Relaxed structures from a DFT study of an O vacancy holding one H in amorphous InGaZnO4 (cooled at 3 K/ps)

They can include metastable forms and reference structures, such as a clean host or a free molecule. Learned potentials proposed many of the starting structures, and made any amorphous part.

A periodic cell (Ga24HIn24O95Zn24, charge +1), relaxed in HSE06:
168
Lattice="12.8569 0 0 0 12.8569 0 0 0 12.8569" pbc="T T T"
O 9.667 9.163 0.047
Ga 9.581 7.356 0.113
Ga 2.498 1.168 0.278
In 8.094 3.034 0.252
Ga 2.562 6.04 0.252
Zn 2.456 11.124 0.316
O 1.161 12.621 0.492
Zn 10.334 0.093 0.59
O 6.463 4.528 0.748
O 6.727 9.345 0.729
O 3.83 7.104 0.944
In 5.587 0.656 0.952
Ga 4.713 4.05 0.997
O 10.939 6.431 0.951
O 8.008 6.885 1.033
Zn 12.747 7.051 0.966
O 0.201 8.944 1.144
Zn 4.247 8.989 1.074
O 4.167 2.224 1.228
Zn 0.365 3.587 1.245
In 10.935 10.162 1.306
Zn 7.483 11.077 1.339
O 1.168 5.489 1.432
O 7.179 1.794 1.676
O 9.284 11.676 1.719
O 1.551 2.056 1.772
O 9.39 4.034 1.762
O 2.87 10.181 2.001
O 11.411 0.742 2.111
Ga 6.857 8.185 2.231
O 5.997 11.926 2.202
Zn 10.524 2.449 2.393
In 7.799 5.267 2.444
In 0.514 0.148 2.519
O 3.937 4.624 2.542
Ga 10.844 5.359 2.512
O 11.898 3.821 2.778
O 5.115 8.835 2.825
In 1.271 9.25 3.006
In 3.057 2.677 3.109
In 4.249 6.767 3.074
O 6.366 6.582 3.164
O 11.148 9.548 3.183
In 4.452 11.021 3.184
Ga 1.252 5.826 3.254
O 8.153 9.007 3.272
Ga 7.432 2.17 3.414
O 2.226 7.361 3.373
Zn 9.639 12.552 3.437
O 12.337 6.337 3.548
O 9.552 6.158 3.626
O 0.625 11.156 3.613
O 9.205 1.691 3.733
O 3.376 12.73 3.655
Zn 9.893 8.174 3.779
O 7.157 3.918 3.909
O 1.669 4.215 4.07
O 0.855 0.936 4.504
O 6.412 1.235 4.595
Ga 7.684 9.99 4.715
Zn 12.719 3.853 4.782
O 8.411 11.689 4.82
O 11.042 12.387 4.834
O 5.885 10.687 4.854
O 3.773 2.68 5.022
Zn 6.187 5.267 4.978
In 11.935 10.388 5.038
O 4.311 5.923 5.081
O 0.621 8.752 5.231
In 2.229 12.346 5.317
Zn 9.519 2.456 5.435
Ga 12.182 0.797 5.465
Zn 3.036 4.432 5.495
O 10.782 8.522 5.511
O 3.142 10.326 5.545
O 11.588 2.554 5.64
Zn 9.46 5.755 5.587
In 12.265 7.028 5.589
Ga 5.395 2.268 5.726
In 6.649 12.383 5.88
O 7.573 6.2 6.148
O 0.244 5.209 6.223
Ga 4.795 9.976 6.242
O 5.29 8.247 6.283
O 8.05 9.108 6.269
O 5.839 3.865 6.548
O 9.361 4.004 6.476
H 10.746 6.256 6.497
Ga 1.776 9.502 6.534
Zn 9.669 12.155 6.46
O 0.694 11.096 6.571
Ga 4.134 6.747 6.739
Ga 6.929 7.747 6.992
O 2.654 7.811 7.018
O 10.942 10.803 7.025
O 2.82 0.351 7.119
O 5.822 1.054 7.077
O 9.512 1.251 7.052
Zn 9.876 9.142 7.126
O 12.301 0.554 7.327
O 3.086 4.993 7.383
O 5.355 11.118 7.528
O 7.978 11.933 7.52
In 7.661 4.529 7.553
In 11.166 2.424 7.782
O 5.523 6.335 7.972
Ga 12.361 11.622 8.044
Zn 1.355 1.121 8.054
Zn 4.589 3.819 8.09
In 1.084 4.897 8.094
In 7.831 1.032 8.353
In 4.425 0.304 8.501
O 0.351 2.833 8.479
O 1.909 9.658 8.58
O 7.297 8.39 8.7
O 7.351 2.954 8.824
O 0.633 6.883 8.773
Ga 2.171 7.839 8.813
O 10.197 8.345 8.867
In 6.981 10.652 8.901
O 3.782 2.311 9.037
O 8.646 5.682 8.965
O 1.013 12.438 9.314
Ga 8.705 7.425 9.42
Zn 11.776 7.427 9.555
O 6.309 12.812 9.573
O 10.535 2.962 9.695
Ga 2.162 11.065 9.733
O 11.66 11.23 9.71
Ga 5.137 6.365 9.757
O 3.542 7.381 9.929
O 5.075 4.529 10.023
O 3.76 11.864 10.045
O 8.811 0.598 10.24
O 1.506 4.531 10.188
Zn 9.776 4.723 10.268
O 11.491 5.666 10.357
Zn 6.737 3.504 10.525
O 8.461 10.331 10.451
O 5.791 10.015 10.555
In 0.293 2.686 10.669
In 3.331 3.47 10.72
In 10.436 9.983 10.802
Ga 10.185 1.6 10.896
Ga 7.191 0.443 11.117
O 11.947 1.098 11.081
Zn 4.461 8.633 11.051
O 5.937 7.169 11.22
O 11.837 8.518 11.159
Ga 0.186 5.458 11.264
O 8.664 7.342 11.3
In 12.801 12.115 11.308
O 1.424 10.573 11.411
O 8.231 4.421 11.516
Ga 4.855 11.433 11.521
O 2.102 2.003 11.554
In 7.367 9.064 11.67
O 6.574 2.026 11.835
Zn 0.596 8.923 12.015
O 1.165 6.835 12.08
Zn 7.108 5.946 12.243
O 12.704 3.941 12.287
O 3.932 9.97 12.314
O 6.483 12.118 12.335
O 3.522 4.579 12.502
O 11.236 11.416 12.522
O 9.658 1.715 12.65
O 3.85 12.698 12.824

A periodic cell (Ga24HIn24O95Zn24, charge +1), relaxed in r2SCAN:
168
Lattice="12.8569 0 0 0 12.8569 0 0 0 12.8569" pbc="T T T"
Ga 2.586 6.09 0.137
Ga 2.52 1.207 0.193
In 8.097 2.973 0.242
Ga 9.583 7.399 0.179
O 9.828 9.174 0.315
Zn 2.42 11.163 0.334
O 1.135 12.709 0.377
Zn 10.179 0.043 0.615
O 6.476 4.475 0.749
O 6.652 9.3 0.712
O 10.919 6.342 0.909
In 5.575 0.606 0.975
Ga 4.704 4.052 0.975
O 7.993 6.857 1.036
Zn 12.722 6.947 0.969
O 3.779 7.132 0.976
Zn 4.321 9.005 1
O 4.179 2.224 1.106
Zn 0.356 3.61 1.155
O 0.132 8.827 1.166
O 1.222 5.467 1.35
Zn 7.488 10.982 1.356
O 1.536 2.125 1.639
In 11.113 10.204 1.603
O 7.213 1.704 1.681
O 9.387 3.991 1.72
O 9.239 11.647 1.811
O 2.839 10.233 2.006
O 11.286 0.784 2.08
Ga 6.807 8.132 2.214
O 5.98 11.851 2.216
In 0.425 0.29 2.361
Zn 10.493 2.48 2.361
In 7.795 5.208 2.434
Ga 10.856 5.325 2.489
O 3.955 4.554 2.567
O 11.931 3.807 2.752
O 5.066 8.791 2.812
O 0.001 11.095 2.812
In 1.279 9.221 2.906
In 3.089 2.536 3.041
In 4.227 6.742 3.081
Ga 1.311 5.731 3.172
O 6.352 6.527 3.172
O 8.111 8.933 3.237
In 4.406 11.027 3.217
O 3.334 0.205 3.275
Ga 7.416 2.126 3.421
O 12.4 6.354 3.412
Zn 9.603 12.662 3.431
O 2.207 7.301 3.488
O 10.837 9.448 3.535
O 9.533 6.023 3.619
O 9.197 1.759 3.775
O 7.13 3.867 3.916
Zn 9.739 7.967 3.892
O 1.705 4.163 4.069
O 0.831 1.186 4.317
O 6.356 1.163 4.556
Ga 7.746 10.005 4.639
Zn 12.768 3.736 4.723
O 5.965 10.639 4.841
In 11.955 10.659 4.787
O 8.453 11.705 4.814
Zn 6.239 5.278 4.942
O 10.989 12.54 4.857
O 0.567 9.037 4.985
O 3.731 2.495 5.07
O 4.349 5.864 5.097
In 2.532 0.109 5.158
O 3.315 10.682 5.154
Zn 9.597 2.563 5.431
In 12.595 7.127 5.402
Ga 12.349 0.721 5.519
Zn 3.1 4.334 5.455
Ga 5.443 2.26 5.72
O 11.663 2.505 5.677
Zn 9.547 5.851 5.664
O 0.765 11.737 5.704
O 10.589 7.516 5.782
In 6.684 12.344 5.902
O 7.589 6.233 6.129
O 0.136 5.244 6.175
O 8.178 9.06 6.16
Ga 4.75 10.02 6.177
Ga 1.701 10.198 6.28
O 5.228 8.265 6.38
Zn 9.704 12.17 6.426
O 5.876 3.862 6.518
O 9.521 4.13 6.535
Ga 4.261 6.579 6.804
H 2.584 8.395 6.838
O 11.109 10.679 6.911
O 9.472 1.304 7.005
Ga 6.964 7.81 6.957
Zn 9.986 9.006 7.012
O 5.867 1.055 7.088
O 2.809 0.398 7.161
O 2.657 7.457 7.156
O 12.172 0.502 7.422
O 3.135 4.859 7.358
O 5.349 11.162 7.475
O 8.063 11.891 7.529
In 7.685 4.596 7.564
In 11.135 2.48 7.77
In 1.093 4.862 8.015
O 5.639 6.267 8.027
Zn 1.242 0.979 8.067
Zn 4.68 3.734 8.098
In 7.839 1.034 8.336
Ga 12.047 11.648 8.27
O 0.375 2.792 8.411
In 4.446 0.289 8.522
O 7.325 8.448 8.67
O 7.406 2.981 8.796
O 0.586 6.842 8.785
O 10.206 8.375 8.801
In 6.997 10.662 8.916
O 8.658 5.734 8.996
Ga 2.173 7.651 8.997
O 3.862 2.28 9.052
O 0.894 12.101 9.102
Ga 8.741 7.487 9.436
O 2.634 9.356 9.366
Zn 11.745 7.492 9.532
O 6.333 12.766 9.563
O 10.561 2.995 9.711
Ga 5.219 6.293 9.833
Ga 2.152 11.01 9.86
O 11.323 11.375 9.895
O 5.157 4.453 10.029
O 1.503 4.546 10.132
O 3.541 7.03 10.083
O 3.658 12.01 10.125
O 8.824 0.578 10.207
Zn 9.785 4.752 10.294
O 11.459 5.719 10.319
Zn 6.788 3.447 10.522
O 5.643 10.007 10.454
In 0.284 2.73 10.614
O 8.342 10.328 10.603
In 3.353 3.49 10.683
Zn 4.083 8.832 10.685
Ga 10.205 1.577 10.859
O 11.983 1.093 10.957
Ga 7.224 0.37 11.123
O 11.828 8.594 11.108
In 10.306 9.992 11.121
Ga 0.172 5.502 11.186
O 6.072 7.084 11.237
O 8.777 7.481 11.318
In 12.708 12.117 11.448
O 2.104 2.008 11.457
O 8.269 4.391 11.516
O 1.316 10.617 11.518
Ga 4.808 11.446 11.527
In 7.124 8.944 11.595
O 6.61 1.972 11.815
O 1.159 6.873 12.013
Zn 0.556 8.904 12.045
O 12.664 3.989 12.224
Zn 7.172 5.874 12.261
O 3.863 9.967 12.281
O 6.461 12.071 12.339
O 3.549 4.611 12.462
O 9.666 1.669 12.607
O 11.196 11.412 12.677
O 3.831 12.675 12.841

A periodic cell (Ga24HIn24O95Zn24, charge +1), relaxed in HSE06:
168
Lattice="12.8569 0 0 0 12.8569 0 0 0 12.8569" pbc="T T T"
Ga 2.583 6.074 0.139
Ga 2.521 1.213 0.21
In 8.089 2.973 0.238
Ga 9.584 7.399 0.172
O 9.875 9.164 0.307
Zn 2.423 11.184 0.341
O 1.127 12.727 0.388
Zn 10.175 0.055 0.628
O 6.688 9.299 0.698
O 6.469 4.474 0.751
O 10.92 6.344 0.904
In 5.57 0.603 0.987
Ga 4.701 4.05 0.987
O 8 6.859 1.027
Zn 12.726 6.938 0.96
O 3.771 7.126 0.968
Zn 4.287 9.002 0.999
O 4.188 2.221 1.135
Zn 0.361 3.609 1.167
O 0.14 8.819 1.165
O 1.222 5.461 1.352
Zn 7.484 10.983 1.368
In 11.115 10.212 1.602
O 7.203 1.71 1.68
O 1.548 2.12 1.66
O 9.368 3.993 1.716
O 9.238 11.654 1.817
O 2.831 10.24 2.017
O 11.29 0.803 2.073
Ga 6.802 8.143 2.205
O 5.96 11.843 2.204
In 0.406 0.289 2.356
Zn 10.482 2.489 2.378
In 7.785 5.217 2.418
Ga 10.842 5.325 2.472
O 3.936 4.562 2.563
O 11.913 3.817 2.753
O 5.064 8.797 2.791
O 12.855 11.094 2.798
In 1.278 9.214 2.896
In 3.098 2.524 3.053
O 6.344 6.535 3.143
In 4.229 6.746 3.067
Ga 1.32 5.729 3.168
O 8.09 8.944 3.245
In 4.401 11.028 3.223
O 3.364 0.197 3.318
Ga 7.418 2.141 3.415
O 12.407 6.339 3.415
Zn 9.583 12.659 3.447
O 2.214 7.3 3.46
O 10.827 9.475 3.526
O 9.525 6.038 3.59
O 9.194 1.766 3.783
O 7.114 3.881 3.887
Zn 9.731 7.986 3.874
O 1.692 4.17 4.08
O 0.827 1.13 4.312
O 6.394 1.176 4.576
Zn 12.748 3.783 4.746
Ga 7.732 10.008 4.651
O 5.961 10.655 4.849
In 11.964 10.659 4.773
O 8.443 11.702 4.833
Zn 6.236 5.278 4.94
O 10.989 12.528 4.856
O 3.764 2.53 5.043
O 0.547 9.016 4.95
O 4.354 5.888 5.094
In 2.51 0.045 5.16
O 3.319 10.673 5.151
Zn 3.116 4.347 5.438
In 12.573 7.123 5.379
Ga 12.336 0.723 5.508
Zn 9.606 2.547 5.456
Zn 9.511 5.864 5.63
Ga 5.452 2.261 5.719
O 11.678 2.506 5.699
O 0.763 11.696 5.711
O 10.582 7.515 5.751
In 6.681 12.348 5.912
O 7.567 6.242 6.138
O 0.132 5.272 6.196
O 8.173 9.058 6.157
Ga 4.747 10.029 6.183
Ga 1.688 10.153 6.29
O 5.225 8.279 6.389
Zn 9.702 12.153 6.435
O 5.884 3.861 6.519
O 9.485 4.147 6.492
Ga 4.266 6.586 6.802
H 2.578 8.365 6.868
O 11.112 10.676 6.914
O 9.492 1.294 7.029
Ga 6.957 7.82 6.96
Zn 9.99 8.993 7.001
O 2.826 0.421 7.138
O 5.863 1.05 7.083
O 2.67 7.441 7.198
O 3.126 4.843 7.347
O 12.19 0.485 7.408
O 5.355 11.16 7.479
O 8.051 11.901 7.536
In 7.695 4.591 7.552
In 11.169 2.424 7.793
In 1.107 4.854 8.016
O 5.62 6.276 8.033
Zn 1.255 0.961 8.057
Zn 4.678 3.742 8.099
In 7.844 1.036 8.339
Ga 12.056 11.634 8.269
O 0.383 2.78 8.431
In 4.448 0.298 8.519
O 7.33 8.458 8.665
O 7.399 2.977 8.774
O 0.608 6.801 8.838
O 10.207 8.317 8.766
In 6.996 10.671 8.924
O 8.627 5.725 9.005
Ga 2.179 7.638 9.027
O 3.881 2.279 9.065
O 0.902 12.079 9.078
Ga 8.733 7.48 9.431
O 2.601 9.346 9.41
Zn 11.744 7.475 9.539
O 6.332 12.775 9.556
O 10.54 2.978 9.689
Ga 5.22 6.294 9.837
Ga 2.149 11.013 9.875
O 11.326 11.393 9.896
O 5.155 4.459 10.033
O 1.519 4.52 10.127
O 3.556 7.042 10.105
O 3.665 12.004 10.116
O 8.812 0.589 10.21
Zn 9.785 4.746 10.281
O 11.456 5.718 10.355
Zn 6.802 3.459 10.504
O 5.657 10.017 10.464
In 0.322 2.709 10.629
O 8.355 10.309 10.592
In 3.369 3.486 10.686
Zn 4.089 8.853 10.68
O 11.987 1.098 10.949
Ga 10.203 1.579 10.857
Ga 7.207 0.397 11.114
O 11.85 8.646 11.059
In 10.312 10.005 11.123
Ga 0.188 5.483 11.171
O 6.099 7.086 11.221
O 8.792 7.497 11.311
O 2.13 2.01 11.47
O 8.27 4.388 11.522
O 1.307 10.648 11.531
Ga 4.808 11.456 11.528
In 12.692 12.123 11.459
In 7.133 8.941 11.586
O 6.612 1.994 11.806
O 1.153 6.853 12.019
Zn 0.548 8.915 12.046
O 12.698 3.97 12.217
Zn 7.175 5.871 12.264
O 3.867 9.984 12.283
O 6.442 12.103 12.328
O 3.551 4.599 12.467
O 9.652 1.669 12.597
O 11.19 11.421 12.681
O 3.827 12.69 12.849
